Relaxed crystal structures

K3TmV2O8 (P-3m1), relaxed in r2SCAN+rVV10:
{"group": "P-3m1", "cell": {"a": 5.838, "c": 7.419}, "sites": [["K", "1a", 0, 0, 0], ["K", "2d", "1/3", "2/3", 0.3238], ["Tm", "1b", 0, 0, 0.5], ["V", "2d", "1/3", "2/3", 0.7626], ["O", "2d", "1/3", "2/3", 0.9842], ["O", "6i", 0.1734, 0.8266, 0.6784]]}

K3Tl(TeO3)2 (P-3), relaxed in r2SCAN+rVV10:
{"group": "P-3", "cell": {"a": 6.274, "c": 6.961}, "sites": [["K", "1a", 0, 0, 0], ["K", "2d", "1/3", "2/3", 0.3884], ["Tl", "1b", 0, 0, 0.5], ["Te", "2d", "1/3", "2/3", 0.8731], ["O", "6g", 0.0949, 0.3846, 0.7479]]}

K3Tl(TeO3)2 (P3), relaxed in r2SCAN+rVV10:
{"group": "P3", "cell": {"a": 6.243, "c": 7.046}, "sites": [["K", "1a", 0, 0, 0], ["K", "1a", 0, 0, 0.5022], ["Tl", "1b", "1/3", "2/3", 0.3699], ["K", "1c", "2/3", "1/3", 0.6149], ["Te", "1b", "1/3", "2/3", 0.8606], ["Te", "1c", "2/3", "1/3", 0.1362], ["O", "3d", 0.1003, 0.3771, 0.7413], ["O", "3d", 0.881, 0.6268, 0.2604]]}

RbK3(TeO3)2 (P-3), relaxed in r2SCAN+rVV10:
{"group": "P-3", "cell": {"a": 6.312, "c": 6.963}, "sites": [["K", "1a", 0, 0, 0], ["K", "2d", "1/3", "2/3", 0.3862], ["Rb", "1b", 0, 0, 0.5], ["Te", "2d", "1/3", "2/3", 0.873], ["O", "6g", 0.0956, 0.3877, 0.7478]]}

RbK3(TeO3)2 (P3), relaxed in r2SCAN+rVV10:
{"group": "P3", "cell": {"a": 6.268, "c": 7.084}, "sites": [["K", "1a", 0, 0, 0], ["K", "1a", 0, 0, 0.5044], ["Rb", "1b", "1/3", "2/3", 0.3726], ["K", "1c", "2/3", "1/3", 0.6192], ["Te", "1b", "1/3", "2/3", 0.859], ["Te", "1c", "2/3", "1/3", 0.14], ["O", "3d", 0.1034, 0.3787, 0.739], ["O", "3d", 0.8653, 0.6298, 0.2631]]}
